Relaxed structures: amorphous Fe49Co27B24

A learned potential made each cell by melting and quenching, and DFT then relaxed it at 0 K.

A cell of the glass, with its volume free (B24Co26Fe48), relaxed in r2SCAN:
98
Lattice="9.9347 0 0 0 9.9347 0 0 0 9.9347" pbc="T T T"
B 2.489 3.737 0.021
Fe 1.578 9.774 0.005
Fe 4.998 7.153 0.062
B 6.779 9.691 0.118
B 6.598 5.016 0.162
B 0.06 1.245 0.458
B 5.447 3.679 0.734
Co 8.976 9.345 0.66
Fe 4.618 9.541 0.668
Fe 0.434 7.426 0.968
Fe 2.745 8.053 1.093
Fe 0.91 4.86 1.213
Fe 8.396 5.559 1.164
Fe 7.385 3.384 1.393
B 3.85 6.145 1.451
Co 3.546 4.166 1.551
Co 6.198 1.268 1.665
Fe 3.649 1.495 1.704
Fe 1.382 2.429 1.658
B 8.518 7.585 1.837
Fe 5.822 5.625 1.866
Fe 6.716 8.715 1.917
Fe 1.045 0.068 2.323
Fe 8.591 1.184 2.273
Co 9.334 3.721 2.573
Co 2.247 6.231 2.598
B 3.263 9.484 2.599
Co 4.552 7.65 2.679
Fe 5.471 3.382 2.821
B 4.994 9.871 2.77
Fe 9.827 6.193 3.118
B 3.429 2.933 3.181
Fe 7.261 6.996 3.377
Fe 9.091 8.759 3.436
Co 7.496 4.752 3.629
Fe 1.669 4.016 3.653
Fe 4.139 5.207 3.724
Co 0.259 2.079 3.904
Co 1.965 8.374 3.86
Co 2.564 1.146 3.974
Fe 7.466 2.45 4.098
Co 5.052 1.604 4.199
Fe 6.665 9.692 4.155
B 8.629 0.718 4.327
B 3.397 7.035 4.395
Co 4.196 9.136 4.513
Co 1.698 6.083 4.963
Fe 5.407 7.103 4.97
Co 0.551 0.08 5.065
Co 5.774 4.014 5.15
Fe 9.575 4.362 5.064
Co 3.428 3.251 5.179
Co 9.277 6.93 5.235
B 7.405 7.892 5.259
B 2.431 9.603 5.545
Fe 7.184 5.866 5.843
B 1.747 4.243 5.921
Fe 9.154 1.883 6.039
Fe 8.418 9.445 6.001
Fe 4.149 0.704 6.24
Fe 1.679 2.074 6.245
Fe 4.001 5.411 6.311
Fe 6.709 1.382 6.413
Co 3.236 7.836 6.356
Fe 0.781 8.196 6.542
Fe 7.679 3.678 6.565
Fe 5.94 8.921 6.579
B 9.06 5.515 6.843
Fe 4.919 2.931 7.066
B 5.929 4.774 7.179
Co 1.62 5.858 7.284
Fe 8.19 7.425 7.365
Co 2.138 0.088 7.518
Fe 0.079 3.754 7.455
Co 5.551 6.841 7.633
B 3.304 1.796 7.838
Fe 2.783 3.856 7.764
B 8.346 2.333 7.975
B 3.519 6.662 8.128
Fe 9.827 0.756 8.157
Co 7.796 9.51 8.293
Fe 7.59 5.309 8.379
Co 3.979 8.754 8.442
Fe 5.552 0.838 8.582
Fe 1.735 7.8 8.666
Fe 6.575 3.179 8.847
B 6.002 8.641 8.769
Fe 9.815 6.055 8.917
B 9.512 8.3 8.872
B 1.176 4.377 9.03
Fe 4.741 4.916 9.006
Co 1.636 2.144 9.076
B 3.342 0.724 9.256
Co 4.139 2.578 9.563
Fe 7.924 1.453 9.796
Fe 9.406 3.266 9.834
Co 2.571 5.818 9.754
Fe 7.529 7.428 9.812

A cell of the glass, with its volume free (B24Co28Fe50), relaxed in r2SCAN:
102
Lattice="10.0835 0 0 0 10.0835 0 0 0 10.0835" pbc="T T T"
Co 9.932 6.779 0.094
Co 3.273 3.809 0.275
Fe 4.944 2.058 0.399
Fe 7.287 5.784 0.548
Fe 2.012 9.175 0.545
Co 2.458 6.135 0.639
B 6.599 9.893 0.662
Fe 0.259 2.99 0.802
B 0.709 5.09 0.825
Fe 7.678 3.232 0.926
Fe 6.037 7.876 0.865
Fe 4.365 9.83 0.884
Fe 8.633 0.905 1.048
Co 4.795 5.759 0.952
Co 2.47 1.68 1.242
B 8.497 7.194 1.507
Fe 9.94 8.837 1.498
Co 6.565 1.245 2.065
Co 9.189 5.164 2.05
B 3.417 3.161 2.223
Fe 5.459 3.758 2.174
Fe 3.318 7.935 2.222
Fe 7.725 8.99 2.215
Co 0.501 1.01 2.322
B 2.741 10.053 2.375
Co 1.619 4.132 2.457
Fe 1.16 6.693 2.491
B 5.075 7.035 2.507
B 7.303 4.621 2.593
Fe 4.424 1.383 2.85
Fe 6.96 6.587 2.903
Fe 5.607 9.109 2.995
Fe 3.572 5.55 3.061
Co 7.674 2.836 3.459
Co 1.187 9.116 3.496
Fe 9.196 7.517 3.594
Co 8.801 0.3 3.684
Fe 2.255 1.656 3.713
B 0.179 5.212 3.73
Fe 10.009 2.963 3.751
B 5.658 2.614 3.972
Fe 3.684 9.544 4.235
Fe 3.722 3.494 4.263
Fe 8.374 4.997 4.437
Co 6.522 0.844 4.481
Fe 5.833 4.757 4.472
Fe 4.9 7.219 4.535
Co 7.323 8.465 4.643
B 0.452 0.842 4.655
Fe 2.492 7.342 4.738
Fe 1.767 4.719 4.905
B 6.812 6.484 4.974
Co 0.343 6.616 5.287
Fe 4.372 1.583 5.483
Fe 1.331 2.49 5.724
Co 1.994 10.01 5.684
Co 8.867 1.732 5.759
Fe 6.776 3.015 5.779
Fe 9.691 9.152 5.797
B 7.807 10.049 5.805
Co 3.881 5.488 5.872
Fe 5.531 9.248 5.898
B 4.679 3.55 6.132
Co 8.346 6.896 6.107
B 7.282 5.143 6.243
B 1.387 8.103 6.482
B 0.447 0.876 6.648
Fe 9.363 4.605 6.691
B 1.232 4.117 6.907
Fe 1.881 6.038 6.95
Fe 5.722 6.955 6.933
Co 3.48 8.003 6.885
Co 6.62 0.973 7.034
Fe 3.921 0.238 7.238
B 2.089 1.324 7.238
Co 5.728 4.618 7.363
Fe 7.488 8.628 7.376
Fe 3.014 3.3 7.45
Fe 9.827 7.458 7.792
Fe 7.786 3.107 7.938
Fe 8.885 0.433 8.024
Co 5.1 2.354 8.01
Fe 0.292 2.572 8.006
Co 1.398 9.589 7.975
Fe 7.705 5.963 8.236
Fe 3.741 5.435 8.542
Fe 1.927 7.446 8.842
Fe 5.619 9.553 8.829
Fe 1.363 4.721 8.922
B 6.44 7.572 8.89
B 3.319 9.267 8.916
Co 3.079 1.221 9.119
B 5.702 6.008 9.065
B 0.156 8.846 9.42
Co 6.997 1.393 9.471
B 8.928 2.22 9.487
B 1.806 2.674 9.507
Fe 9.153 4.507 9.466
Fe 4.249 7.582 9.497
Co 5.897 4.03 9.632
Co 0.531 0.857 9.841
Fe 8.157 8.55 9.77

A cell of the glass, with its volume free (B24Co26Fe48), relaxed in r2SCAN:
98
Lattice="9.9219 0 0 0 9.9219 0 0 0 9.9219" pbc="T T T"
B 9.676 4.303 0.081
Co 4.046 5.469 0.173
Fe 5.344 7.792 0.156
Co 9.125 8.462 0.197
Fe 6.408 5.621 0.302
Fe 8.668 6.022 0.306
Fe 0.989 6.435 0.418
B 6.531 1.658 0.597
Fe 8.554 1.02 0.78
Co 3.241 9.88 0.838
B 0.1 2.708 0.921
Fe 7.88 3.468 0.851
B 3.664 3.737 0.99
Fe 3.104 7.5 0.968
B 7.337 7.476 1.17
Fe 4.628 1.934 1.472
B 2.376 5.157 1.521
Fe 1.015 8.88 1.634
Fe 6.612 9.58 1.562
B 0.463 1.111 1.75
Fe 2.014 2.627 1.871
B 9.318 7.196 1.94
B 5.809 6.578 2.111
Fe 5.662 4.221 2.158
Fe 0.118 4.772 2.244
Co 3.928 5.789 2.61
Fe 7.669 5.762 2.568
Co 4.819 8.225 2.648
Fe 6.71 1.854 2.675
B 7.825 3.766 2.799
Fe 1.576 6.809 2.762
B 2.811 8.734 2.768
Co 9.126 2.255 2.908
Fe 9.065 9.61 2.918
Co 4.174 0.504 3.188
Fe 1.885 0.694 3.193
B 2.257 4.668 3.25
Fe 7.174 8.017 3.422
Co 3.811 3.073 3.537
B 6.146 9.894 3.532
Fe 1.006 3.125 4.068
Fe 9.439 7.019 4.051
Co 6.505 3.677 4.29
Co 5.584 6.157 4.339
B 3.614 5.046 4.401
Fe 3.431 7.381 4.442
Co 8.772 4.536 4.472
Co 1.449 8.657 4.498
B 7.625 6.213 4.6
Co 7.758 0.803 4.683
Co 0.41 1.053 4.912
Co 1.229 5.609 4.888
Fe 5.459 1.502 4.993
B 8.908 2.511 4.961
Co 5.269 8.938 5.103
Co 9.117 8.921 5.365
Fe 3.002 1.002 5.477
Fe 2.513 3.635 5.627
Fe 4.853 3.884 5.892
Fe 7.112 7.765 5.92
Co 3.496 5.871 6.229
B 5.089 7.09 6.16
Fe 7.332 2.823 6.337
Fe 6.857 5.266 6.297
Fe 9.837 3.805 6.395
Fe 8.963 6.299 6.488
B 4.747 0.161 6.642
Fe 3.211 8.46 6.579
Co 1.166 7.22 6.711
Fe 1.127 9.762 6.811
Fe 9.137 1.319 6.859
B 1.744 5.045 6.926
Fe 6.964 0.104 6.969
B 3.338 2.373 6.984
Fe 5.136 1.978 7.461
Fe 1.451 2.458 7.591
Co 9.106 8.73 7.649
B 6.02 3.819 7.684
Co 5.24 8.413 7.719
Fe 3.12 0.406 8.043
Fe 3.52 4.133 8.033
Fe 5.335 5.854 8.029
Co 0.35 5.185 8.288
Fe 7.881 4.51 8.384
Fe 7.416 7.134 8.435
Fe 2.638 6.452 8.455
Fe 7.225 1.979 8.618
B 9.738 7.07 8.568
B 8.856 0.476 8.764
Co 9.465 2.681 8.835
Fe 1.553 8.542 8.992
B 3.651 8.524 9.055
Co 7.156 9.345 9.238
Fe 5.132 0.495 9.346
Co 3.246 2.21 9.456
Fe 1.028 0.913 9.625
Fe 5.475 3.381 9.615
Co 1.762 4.043 9.892

A cell of the glass, with its volume free (B24Co28Fe50), relaxed in r2SCAN:
102
Lattice="10.062 0 0 0 10.062 0 0 0 10.062" pbc="T T T"
Fe 8.748 3.018 0.128
Fe 6.708 4.221 0.137
B 0.861 3.357 0.187
Co 0.428 5.368 0.267
Co 4.569 8.232 0.483
Fe 2.679 4.358 0.595
Fe 6.533 6.544 0.667
Co 8.809 7.191 0.751
B 8.506 5.144 1.018
Fe 5.413 0.218 1.243
B 4.788 4.185 1.17
Fe 3.858 2.031 1.263
Fe 7.991 0.961 1.378
Co 1.636 2.144 1.568
Fe 0.938 8.018 1.569
B 8.847 9.004 1.616
Fe 0.306 0.35 1.729
Co 4.169 6.094 1.731
Co 6.094 2.543 1.779
B 2.974 7.743 1.814
Co 0.192 3.89 2.084
B 9.816 5.986 2.09
Fe 2.725 9.865 2.178
Fe 6.977 8.548 2.324
Fe 8.051 3.711 2.522
Fe 1.866 5.879 2.454
B 9.303 1.984 2.723
B 5.777 6.85 2.678
Fe 7.831 6.225 2.843
B 6.542 0.408 2.944
Fe 5.923 4.814 2.989
Fe 3.926 3.616 3.072
Fe 4.603 8.538 3.083
B 2.867 1.777 3.206
B 0.979 9.356 3.401
Fe 9.727 7.663 3.497
Co 4.781 1.138 3.596
Fe 8.786 9.927 3.574
Co 1.789 3.72 3.776
Fe 0.917 1.343 3.913
Co 7.34 1.93 3.925
Fe 2.207 7.744 3.997
Fe 9.951 5.31 4.093
B 7.853 8.123 4.08
Fe 4.091 6.188 4.151
Co 9.494 3.052 4.547
B 1.992 5.673 4.591
Fe 2.815 10.031 4.596
Fe 6.296 7.038 4.715
Co 7.533 4.691 4.809
Co 5.567 3.09 4.934
B 8.439 6.553 4.89
Co 6.464 9.627 4.874
Co 3.075 2.185 5.218
B 5.671 5.121 5.309
Co 0.611 9.385 5.424
B 4.613 0.724 5.628
Fe 4.349 8.467 5.596
Fe 8.739 0.962 5.66
Co 3.787 4.399 5.671
B 7.795 2.956 5.76
Co 0.284 6.813 5.898
Fe 1.414 4.281 6.013
Fe 8.496 8.403 5.963
B 2.316 8.523 6.061
Co 2.678 6.581 6.275
Fe 6.532 1.512 6.435
Co 0.742 1.893 6.442
Fe 9.164 4.47 6.56
B 6.286 8.207 6.581
Fe 7.439 6.3 6.798
Fe 4.937 6.251 6.945
Fe 2.668 0.362 7.134
B 2.378 2.731 7.114
Fe 4.422 2.248 7.241
Fe 6.321 4.015 7.252
Co 5.272 9.884 7.36
Fe 9.975 0.05 7.607
Fe 7.594 9.745 7.696
Fe 8.523 2.353 7.761
Fe 1.318 8.207 7.836
Co 3.099 4.415 7.915
Fe 0.938 5.862 8.05
B 3.03 6.369 8.208
Co 8.94 7.624 8.228
Fe 3.831 8.225 8.172
Co 0.603 3.606 8.304
Co 6.174 7.658 8.54
B 6.467 5.665 8.603
Fe 8.538 5.326 8.873
Co 6.474 1.591 9.143
Fe 2.527 2.195 9.164
Co 4.23 0.502 9.325
B 8.417 0.881 9.294
Fe 4.707 3.193 9.392
Fe 4.6 5.707 9.428
Fe 0.354 1.434 9.509
B 0.473 7.348 9.625
Fe 9.594 9.264 9.805
Fe 2.097 9.548 9.79
Co 2.436 6.859 10.032
Fe 7.154 9.139 10.019
